Relaxed structures: La2PdAs2

In La2PdAs2 at 1.5 GPa, every As atom was replaced by P or Sb. Each began in the structure of La2PdAs2, and the atoms and the lattice relaxed at 1.5 GPa within its symmetry.

La2PdAs2 (P63/mmc), at 1.5 GPa, relaxed in vdW-DF-cx (SIESTA):
{"group": "P6_3/mmc", "cell": {"a": 4.374, "c": 14.799}, "sites": [["As", "2a", 0, 0, 0], ["As", "2c", "1/3", "2/3", 0.25], ["La", "4f", "1/3", "2/3", 0.6176], ["Pd", "2b", 0, 0, 0.25]]}

La2PdP2 (P63/mmc), at 1.5 GPa, relaxed in r2SCAN (VASP):
{"group": "P6_3/mmc", "cell": {"a": 4.259, "c": 14.924}, "sites": [["La", "4f", "1/3", "2/3", 0.6168], ["P", "2a", 0, 0, 0], ["P", "2c", "1/3", "2/3", 0.25], ["Pd", "2b", 0, 0, 0.25]]}

La2PdP2 (P63/mmc), at 1.5 GPa, relaxed in PBEsol (VASP):
{"group": "P6_3/mmc", "cell": {"a": 4.206, "c": 14.757}, "sites": [["La", "4f", "1/3", "2/3", 0.6161], ["P", "2a", 0, 0, 0], ["P", "2c", "1/3", "2/3", 0.25], ["Pd", "2b", 0, 0, 0.25]]}

La2PdP2 (P63/mmc), at 1.5 GPa, relaxed in vdW-DF-cx (SIESTA):
{"group": "P6_3/mmc", "cell": {"a": 4.245, "c": 14.769}, "sites": [["La", "4f", "1/3", "2/3", 0.6161], ["P", "2a", 0, 0, 0], ["P", "2c", "1/3", "2/3", 0.25], ["Pd", "2b", 0, 0, 0.25]]}

La2PdSb2 (P63/mmc), at 1.5 GPa, relaxed in r2SCAN (VASP):
{"group": "P6_3/mmc", "cell": {"a": 4.61, "c": 15.675}, "sites": [["La", "4f", "1/3", "2/3", 0.6199], ["Pd", "2b", 0, 0, 0.25], ["Sb", "2a", 0, 0, 0], ["Sb", "2c", "1/3", "2/3", 0.25]]}

La2PdSb2 (P63/mmc), at 1.5 GPa, relaxed in PBEsol (VASP):
{"group": "P6_3/mmc", "cell": {"a": 4.569, "c": 15.302}, "sites": [["La", "4f", "1/3", "2/3", 0.6197], ["Pd", "2b", 0, 0, 0.25], ["Sb", "2a", 0, 0, 0], ["Sb", "2c", "1/3", "2/3", 0.25]]}

La2PdSb2 (P63/mmc), at 1.5 GPa, relaxed in vdW-DF-cx (SIESTA):
{"group": "P6_3/mmc", "cell": {"a": 4.609, "c": 15.263}, "sites": [["La", "4f", "1/3", "2/3", 0.6195], ["Pd", "2b", 0, 0, 0.25], ["Sb", "2a", 0, 0, 0], ["Sb", "2c", "1/3", "2/3", 0.25]]}
